Relaxed surfaces of LiInMg6Te8 (Imm2)

Miller indices refer to the conventional cell with roughly a = 9.1 Å, b = 9.1 Å, c = 12.9 Å. A slab's termination, or an adsorbate's site, needn't be the most stable one. Unless it was free, the lattice is the bulk crystal's, which may come from another functional.

A (010) slab (3 In, 3 Li, 18 Mg and 24 Te atoms), relaxed in r2SCAN+rVV10:
48
Lattice="9.0923 0 0 0 12.8235 0 0 0 28.147" pbc="T T F"
Te 0 11.429 7.133
Te 4.546 11.369 7.074
Mg 2.286 10.129 7.851
Mg 6.807 10.129 7.851
Mg 4.546 0.042 9.438
Te 2.272 1.686 9.391
Te 6.82 1.686 9.391
Te 2.348 7.894 9.435
Te 6.744 7.894 9.435
In 0 0.072 9.563
Li 4.546 6.405 9.738
Mg 0 6.711 10.025
Mg 2.321 9.543 11.717
Mg 6.771 9.543 11.717
Te 4.546 11.18 11.741
Mg 2.277 2.964 11.837
Mg 6.815 2.964 11.837
Te 4.546 4.649 11.765
Te 0 4.657 11.804
Te 0 11.087 11.787
Te 2.206 1.401 14.073
Te 6.886 1.401 14.073
Mg 0 6.217 14.073
In 4.546 6.197 14.073
Te 2.271 7.926 14.073
Te 6.822 7.926 14.073
Li 0 12.661 14.073
Mg 4.546 12.778 14.073
Mg 2.277 2.964 16.31
Mg 6.815 2.964 16.31
Te 0 4.657 16.343
Te 4.546 4.649 16.382
Mg 2.321 9.543 16.43
Mg 6.771 9.543 16.43
Te 0 11.087 16.36
Te 4.546 11.18 16.406
Mg 0 6.711 18.122
Li 4.546 6.405 18.409
In 0 0.072 18.584
Mg 4.546 0.042 18.709
Te 2.348 7.894 18.712
Te 6.744 7.894 18.712
Te 2.272 1.686 18.756
Te 6.82 1.686 18.756
Mg 2.286 10.129 20.296
Mg 6.807 10.129 20.296
Te 0 11.429 21.014
Te 4.546 11.369 21.073

A (100) slab (3 In, 3 Li, 18 Mg and 24 Te atoms), relaxed in r2SCAN+rVV10 with the first 16 atoms held:
48
Lattice="9.102 0 0 0 12.8235 0 0 0 25.7463" pbc="T T F"
Mg 2.377 3.208 11.747
Mg 6.725 3.208 11.747
Te 4.551 4.853 11.716
Te 4.551 11.196 11.75
Te 0 4.785 11.765
Mg 2.174 9.62 11.767
Mg 6.928 9.62 11.767
Te 0 11.265 11.798
In 4.551 0.082 14.03
Te 2.199 1.591 14.03
Te 6.903 1.591 14.03
Mg 4.551 6.329 14.03
Mg 0 6.478 14.03
Te 2.302 8.006 14.03
Te 6.8 8.006 14.03
Li 0 12.748 14.03
Te 4.551 4.938 6.842
Te 0 11.372 6.999
Te 0 4.973 7.118
Te 4.551 11.278 7.108
Mg 2.378 3.661 7.701
Mg 6.724 3.661 7.701
Mg 2.224 10.018 7.726
Mg 6.878 10.018 7.726
Li 4.551 6.197 9.278
Mg 4.551 -0.001 9.39
Mg 0 12.732 9.425
Te 2.259 1.58 9.493
Te 6.843 1.58 9.493
In 0 6.472 9.464
Te 2.374 7.949 9.528
Te 6.728 7.949 9.528
Te 0 11.169 16.219
Te 0 4.751 16.253
Te 4.551 4.809 16.324
Te 4.551 11.202 16.306
Mg 2.377 3.155 16.397
Mg 6.725 3.155 16.397
Mg 2.227 9.568 16.362
Mg 6.875 9.568 16.362
Mg 0 0.366 18.018
In 0 6.939 18.019
Mg 4.551 0.486 18.122
Li 4.551 6.619 18.266
Te 2.313 8.128 18.744
Te 6.789 8.128 18.744
Te 2.241 1.727 18.761
Te 6.861 1.727 18.761

A (112) slab (3 In, 3 Li, 18 Mg and 24 Te atoms), relaxed in r2SCAN+rVV10 with the first 16 atoms held:
48
Lattice="9.0824 0 0 0.0098 12.8653 0 0 0 25.809" pbc="T T F"
Te 0.008 1.562 11.723
Mg 6.809 9.579 11.726
Mg 2.373 9.658 11.711
Te 4.6 1.611 11.757
In 2.252 3.225 11.828
Mg 6.895 3.304 11.817
Te 4.574 8.02 11.822
Te 0.062 8.068 11.777
Li 4.643 6.443 13.987
Mg 9.074 6.379 13.987
Te 2.316 11.249 14.021
Te 6.878 11.273 14.02
Mg 4.539 0.01 14.087
Mg 0.098 0.075 14.098
Te 2.365 4.889 14.071
Te 6.808 4.864 14.051
Te 0.022 1.484 6.816
Te 4.588 1.46 7.018
Te 0.014 7.916 7.103
Te 4.584 7.896 7.084
Mg 2.248 2.684 7.626
Mg 6.905 2.734 7.649
Mg 2.313 9.325 7.822
In 6.826 9.269 7.903
Li 0.097 0.19 9.219
Mg 4.503 0.032 9.368
Te 2.308 4.816 9.444
Te 6.843 4.819 9.46
Mg 0.007 6.436 9.542
Te 2.233 11.365 9.529
Mg 4.603 6.46 9.572
Te 6.923 11.408 9.58
Te 4.549 8.117 16.134
Te 0.088 8.104 16.208
Te 4.609 1.619 16.326
Te 0.04 1.6 16.353
Mg 2.281 3.182 16.389
Mg 6.914 3.252 16.364
In 6.833 9.708 16.44
Mg 2.341 9.843 16.502
Mg 4.639 6.105 17.998
Mg 0.019 6.045 18.064
Mg 4.549 12.365 18.149
Li 0.135 12.546 18.273
Te 2.347 4.802 18.634
Te 6.848 4.73 18.728
Te 6.915 11.126 18.751
Te 2.311 11.116 18.859

A (031) slab (4 In, 4 Li, 24 Mg and 32 Te atoms), relaxed in r2SCAN+rVV10 with the first 32 atoms held:
64
Lattice="9.0923 0 0 -4.5461 19.7663 0 0 0 27.9749" pbc="T T F"
Te 0 0.041 11.749
Te 4.546 0.026 11.7
Te -2.266 9.918 11.671
Te 2.266 9.918 11.671
Mg -2.263 18.193 11.947
Mg 2.263 18.193 11.947
Mg 0 8.271 12.06
In 4.546 8.255 12.064
Te 0 13.532 13.075
Te 4.546 13.541 13.125
Te 2.232 3.613 13.163
Te 6.86 3.613 13.163
Li 0 2.169 13.504
Mg 4.546 2.176 13.502
Mg -2.283 12 13.621
Mg 2.283 12 13.621
Te -2.281 17.206 14.623
Te 2.281 17.206 14.623
Te 0 7.313 14.653
Te 4.546 7.328 14.701
Mg 2.263 5.714 14.9
Mg 6.829 5.714 14.9
In 0 15.542 15.017
Mg 4.546 15.558 15.013
Te 0 1.053 16.027
Te 4.546 1.062 16.077
Te -2.314 10.9 16.115
Te 2.314 10.9 16.115
Mg 0 9.464 16.455
Li 4.546 9.456 16.457
Mg -2.263 19.287 16.573
Mg 2.263 19.287 16.573
Te -0.001 18.977 7.075
Te 4.545 19.057 7.125
Mg -2.266 17.974 8.073
Mg 2.264 17.974 8.074
Te 2.3 2.798 8.684
Te 6.79 2.798 8.685
Mg 4.545 1.216 9.059
In -0.001 1.355 9.115
Te 4.546 6.345 10.093
Te -2.174 16.08 10.109
Te 2.172 16.079 10.109
Te 0 6.355 10.165
Li -0.001 14.602 10.538
Mg 2.233 4.844 10.643
Mg 6.859 4.844 10.643
Mg 4.545 15.103 10.833
Mg -2.255 13.23 17.355
Mg 2.256 13.23 17.355
Te 2.28 4.935 17.611
Te 6.812 4.935 17.611
Mg 4.546 3.321 17.847
In 0 3.368 17.764
Te 0 14.685 17.773
Te 4.547 14.681 17.755
Mg 4.546 17.252 18.817
Li 0 16.938 19.227
Te -2.182 18.349 19.246
Te 2.182 18.349 19.246
Mg 2.288 1.213 20.11
Mg 6.805 1.213 20.11
Te 0 2.56 20.54
Te 4.546 2.545 20.591
